Relaxed structures: Na(110) on HfO2(210) (polar orthorhombic hafnia structure)

The metal film is strained to fit the substrate, and the learned potential PET-MAD placed it. DFT then relaxed the substrate's upper half and the film's two nearest planes, with the rest of the film rigid.

The strained film alone (36 Na atoms), relaxed in r2SCAN+rVV10:
36
Lattice="0 10.0897 0 -11.3171 0 0 0 0 30.7581" pbc="T T F"
Na -5.092 6.062 16.231
Na -9.062 9.399 16.22
Na -1.605 9.506 16.305
Na -8.908 5.904 16.384
Na -1.328 5.977 16.35
Na -10.846 2.641 16.521
Na -7.114 2.768 16.452
Na -3.339 2.775 16.463
Na -5.357 9.643 16.462
Na -3.324 7.782 19.137
Na -7.095 7.734 19.187
Na -10.833 7.78 19.221
Na -8.408 0.988 19.321
Na -0.876 1.045 19.41
Na -9.561 4.362 19.429
Na -5.747 4.416 19.355
Na -2 4.407 19.427
Na -4.598 1.057 19.461
Na -11.115 2.94 22.337
Na -7.342 2.94 22.337
Na -3.57 2.94 22.337
Na -8.6 6.303 22.337
Na -4.827 6.303 22.337
Na -1.055 6.303 22.337
Na -9.857 9.666 22.337
Na -6.085 9.666 22.337
Na -2.312 9.666 22.337
Na -8.6 1.258 25.313
Na -4.827 1.258 25.313
Na -1.055 1.258 25.313
Na -9.857 4.622 25.313
Na -6.085 4.622 25.313
Na -2.312 4.622 25.313
Na -11.114 7.985 25.313
Na -7.342 7.985 25.313
Na -3.57 7.985 25.313

The substrate's slab alone (32 Hf and 64 O atoms), relaxed in r2SCAN+rVV10:
96
Lattice="0 10.0897 0 -11.3171 0 0 0 0 30.7581" pbc="T T F"
O -1.118 0.884 5.508
O -6.917 1.157 5.5
O -1.118 5.929 5.508
O -6.917 6.202 5.5
Hf -5.376 0.134 6.146
Hf -5.376 5.179 6.146
O -3.789 1.349 6.277
Hf -11.105 2.067 6.302
O -3.789 6.394 6.277
Hf -11.105 7.112 6.302
O -9.489 0.938 6.467
O -3.675 3.916 6.505
O -9.489 5.983 6.467
O -3.675 8.96 6.505
O -9.479 3.449 6.583
O -9.479 8.494 6.583
Hf -7.842 2.287 6.874
O -6.132 3.438 6.861
Hf -7.842 7.332 6.874
O -6.132 8.482 6.861
Hf -2.191 0.112 7.007
Hf -2.191 5.156 7.007
O -0.951 3.43 7.223
O -0.951 8.475 7.223
Hf -4.301 2.605 7.928
Hf -4.301 7.65 7.928
O -5.636 0.897 7.959
O -0.269 0.979 8.012
O -5.636 5.942 7.959
O -0.269 6.024 8.012
Hf -9.731 4.888 8.193
Hf -9.731 9.933 8.193
O -8.145 1.214 8.583
O -8.145 6.259 8.583
O -2.804 1.268 8.686
O -2.804 6.312 8.686
O -8.065 3.75 8.79
O -8.065 8.795 8.79
O -2.764 3.77 8.994
O -2.764 8.815 8.994
Hf -1.077 2.526 9.221
Hf -1.077 7.571 9.221
O -10.512 3.243 9.258
O -10.512 8.287 9.258
Hf -6.578 0.004 9.523
O -5.469 3.215 9.529
Hf -6.578 5.049 9.523
O -5.469 8.26 9.529
O -9.978 0.719 10.227
O -9.978 5.764 10.227
Hf -8.824 2.461 10.269
Hf -8.824 7.506 10.269
Hf -2.938 0.076 10.544
O -4.855 0.732 10.54
Hf -2.938 5.121 10.544
O -4.855 5.777 10.54
O -1.276 1.29 10.828
O -1.276 6.334 10.828
O -7.314 1.208 11.026
O -7.314 6.253 11.026
O -1.254 3.833 11.115
O -1.254 8.877 11.115
O -7.239 3.716 11.227
O -7.239 8.761 11.227
Hf -5.631 2.382 11.606
Hf -5.631 7.427 11.606
O -9.746 3.425 11.828
O -3.779 3.546 11.771
O -9.746 8.47 11.828
O -3.779 8.591 11.771
Hf -11.071 0.096 11.896
Hf -11.071 5.141 11.896
O -3.114 0.966 12.557
O -3.114 6.011 12.557
Hf -1.872 2.673 12.795
Hf -1.872 7.718 12.795
O -9.25 0.923 12.906
Hf -7.524 4.81 12.918
O -9.25 5.967 12.906
Hf -7.524 9.855 12.918
O -5.9 0.946 13.217
O -5.9 5.99 13.217
O -0.392 1.417 13.306
O -5.874 3.48 13.33
O -0.392 6.462 13.306
O -5.874 8.525 13.33
O -0.257 3.894 13.53
Hf -4.266 4.628 13.467
O -0.257 8.939 13.53
Hf -4.266 9.673 13.467
Hf -9.996 2.667 13.642
Hf -9.996 7.711 13.642
O -2.933 3.461 14.286
O -8.461 3.691 14.293
O -2.933 8.506 14.286
O -8.461 8.736 14.293

The strained film alone (36 Na atoms), relaxed in r2SCAN+rVV10:
36
Lattice="0 10.0897 0 -11.3171 0 0 0 0 30.7581" pbc="T T F"
Na -7.576 3.187 16.436
Na -3.803 3.187 16.436
Na -0.031 3.187 16.436
Na -8.833 6.55 16.436
Na -5.061 6.55 16.436
Na -1.288 6.55 16.436
Na -10.091 9.913 16.436
Na -6.318 9.913 16.436
Na -2.546 9.913 16.436
Na -8.833 1.505 19.413
Na -5.061 1.505 19.413
Na -1.288 1.505 19.413
Na -10.091 4.868 19.413
Na -6.318 4.868 19.413
Na -2.546 4.868 19.413
Na -7.576 8.232 19.413
Na -3.803 8.232 19.413
Na -0.031 8.232 19.413
Na -7.576 3.187 22.389
Na -3.803 3.187 22.389
Na -0.031 3.187 22.389
Na -8.833 6.55 22.389
Na -5.061 6.55 22.389
Na -1.288 6.55 22.389
Na -10.091 9.913 22.389
Na -6.318 9.913 22.389
Na -2.546 9.913 22.389
Na -8.833 1.505 25.365
Na -5.061 1.505 25.365
Na -1.288 1.505 25.365
Na -10.091 4.868 25.365
Na -6.318 4.868 25.365
Na -2.546 4.868 25.365
Na -7.576 8.232 25.365
Na -3.803 8.232 25.365
Na -0.031 8.232 25.365
